Relaxed point defects in Zn4Se3S (R3m)

Each is one defect in a periodic cell, named by the atoms that it adds and removes. Nearby atoms may have rearranged, and its site needn't be the most stable one. Unless it was free, the lattice is the bulk crystal's, which may come from another functional.

One interstitial Cl atom (ClS7Se21Zn28, charge -1), loosely relaxed in r2SCAN:
57
Lattice="-9.8931 3.4271 0 -1.9786 10.2812 0 -1.9786 -1.1424 -12.9302" pbc="T T T"
Zn -11.814 2.365 -12.924
Zn -5.927 5.626 -12.922
Zn -7.973 9.194 -12.904
S -3.836 2.176 -10.665
S -11.422 2.635 -10.718
S -5.997 5.131 -10.705
S -9.807 5.934 -10.658
S -12.056 9.099 -10.661
S -8.288 9.49 -10.669
S -7.953 2.281 -10.636
Zn -5.861 3.026 -9.951
Cl -5.872 7.949 -10.012
Zn -3.535 0.015 -9.873
Zn -9.637 3.726 -9.945
Zn -11.86 6.851 -9.948
Zn -8.114 7.3 -9.85
Zn -10.233 10.376 -9.94
Zn -4.222 6.283 -9.812
Se -5.925 3.376 -7.483
Se -1.985 3.4 -7.48
Se -9.882 3.458 -7.475
Se -9.938 10.291 -7.466
Se -3.952 6.773 -7.401
Se -7.958 6.872 -7.418
Se -5.906 10.296 -7.425
Zn -7.895 4.555 -6.652
Zn -1.953 1.135 -6.574
Zn -3.958 4.498 -6.584
Zn -9.933 8.013 -6.62
Zn -5.926 7.985 -6.632
Zn -11.884 11.444 -6.629
Zn -7.922 11.399 -6.631
Se -7.905 4.563 -4.204
Se -3.973 4.554 -4.156
Se -9.91 8.018 -4.19
Se -5.915 8.012 -4.157
Se -11.908 11.448 -4.169
Se -7.917 11.417 -4.186
Se -1.964 1.125 -4.128
Zn -9.868 5.73 -3.363
Zn -1.99 5.728 -3.357
Zn -7.914 2.277 -3.347
Zn -3.951 2.274 -3.326
Zn -5.947 5.72 -3.338
Zn -7.915 9.133 -3.346
Zn -3.959 9.139 -3.182
Se -3.962 2.317 -0.905
Se -5.964 5.717 -0.913
Se -1.981 5.697 -0.934
Se -9.875 5.756 -0.945
Se -7.934 9.172 -0.919
Se -9.894 12.572 -0.916
Se -3.964 9.143 -0.727
Zn -1.96 3.421 -0.063
Zn -7.906 6.9 -0.056
Zn -9.928 10.289 -0.064
Zn -5.947 3.435 -0.026

One interstitial Cl atom (ClS7Se21Zn28, charge +1), relaxed in r2SCAN:
57
Lattice="-9.8931 3.4271 0 -1.9786 10.2812 0 -1.9786 -1.1424 -12.9302" pbc="T T T"
Zn -7.876 2.272 -12.924
S -3.913 2.443 -10.755
S -7.887 2.308 -10.595
S -9.862 5.744 -10.607
S -5.902 5.75 -10.639
S -11.841 9.206 -10.639
S -7.874 9.167 -10.595
S -3.959 9.199 -10.633
Zn -3.963 0.172 -10.181
Zn -5.902 3.472 -9.972
Zn -11.821 6.928 -9.97
Zn -9.872 3.461 -9.932
Zn -7.858 6.864 -9.932
Zn -3.939 6.883 -9.942
Zn -9.849 10.317 -9.935
Se -4.128 0.851 -7.672
Se -9.928 3.381 -7.466
Se -5.884 3.416 -7.483
Se -3.847 6.607 -7.459
Se -7.917 6.726 -7.462
Se -11.725 6.976 -7.505
Cl -5.186 9.096 -7.543
Se -9.88 10.263 -7.467
Zn -1.828 1.358 -6.589
Zn -7.954 4.454 -6.605
Zn -9.767 8.023 -6.559
Zn -11.88 11.366 -6.613
Zn -3.866 4.387 -6.529
Zn -8.151 11.48 -6.417
Zn -5.923 7.268 -6.314
Se -1.986 1.106 -4.19
Se -7.894 4.514 -4.169
Se -11.853 11.407 -4.188
Se -3.946 4.522 -4.122
Se -9.878 7.956 -4.149
Se -7.911 11.376 -4.06
Se -5.922 7.91 -4.043
Zn -3.927 2.248 -3.278
Zn -9.878 5.653 -3.338
Zn -1.958 5.706 -3.349
Zn -7.924 9.07 -3.261
Zn -3.914 9.104 -3.328
Zn -9.897 12.543 -3.264
Zn -5.93 5.617 -3.224
Se -3.928 2.28 -0.854
Se -9.867 5.716 -0.904
Se -1.95 5.765 -0.924
Se -3.944 9.155 -0.886
Se -5.912 5.696 -0.815
Se -7.891 9.13 -0.835
Se -9.873 12.59 -0.841
Zn -1.936 3.489 -0.141
Zn -9.881 3.445 -0.032
Zn -7.898 6.843 -0.006
Zn -3.922 6.872 -0.049
Zn -9.862 10.3 -0.033
Zn -5.907 10.278 -0.011

One interstitial Cl atom (ClS7Se21Zn28, atomic moments summing to 0.7 μB), relaxed in r2SCAN:
57
Lattice="-9.8931 3.4271 0 -1.9786 10.2812 0 -1.9786 -1.1424 -12.9302" pbc="T T T"
Zn -5.952 5.691 -12.922
S -11.733 3.318 -10.961
S -8.03 2.182 -10.639
S -4.034 2.416 -10.645
S -6.117 5.373 -10.621
S -9.789 5.875 -10.633
S -11.929 9.042 -10.643
S -8.014 9.247 -10.615
Cl -5.059 8.102 -10.155
Zn -4.09 0.205 -9.905
Zn -6.084 3.202 -9.875
Zn -9.734 3.609 -9.886
Zn -11.846 6.79 -9.923
Zn -7.795 6.955 -9.923
Zn -10.013 10.23 -9.905
Zn -4.063 6.109 -9.687
Se -9.901 3.384 -7.464
Se -1.978 3.358 -7.467
Se -7.895 6.818 -7.472
Se -9.903 10.243 -7.462
Se -5.946 10.252 -7.458
Se -5.949 3.35 -7.434
Se -3.941 6.681 -7.318
Zn -9.884 7.953 -6.665
Zn -1.98 1.087 -6.61
Zn -7.911 4.53 -6.62
Zn -5.912 7.946 -6.627
Zn -11.866 11.37 -6.618
Zn -7.916 11.361 -6.578
Zn -3.951 4.414 -6.509
Se -1.996 1.112 -4.166
Se -7.939 4.561 -4.183
Se -9.907 8.044 -4.232
Se -5.938 7.99 -4.165
Se -11.905 11.434 -4.174
Se -3.984 4.529 -4.097
Se -7.934 11.416 -4.144
Zn -1.992 5.723 -3.356
Zn -9.915 5.763 -3.441
Zn -3.959 2.246 -3.294
Zn -5.97 5.706 -3.322
Zn -7.917 9.127 -3.325
Zn -3.974 9.125 -3.26
Zn -9.916 12.56 -3.323
Se -9.916 5.874 -1.032
Se -3.971 2.307 -0.865
Se -5.968 5.731 -0.882
Se -2.011 5.75 -0.916
Se -7.927 9.189 -0.885
Se -9.93 12.597 -0.873
Se -3.962 9.159 -0.806
Zn -9.887 3.592 -0.166
Zn -9.934 10.294 -0.054
Zn -5.956 3.444 -0.04
Zn -1.999 3.481 -0.05
Zn -7.924 6.909 -0.035
Zn -5.949 10.322 0
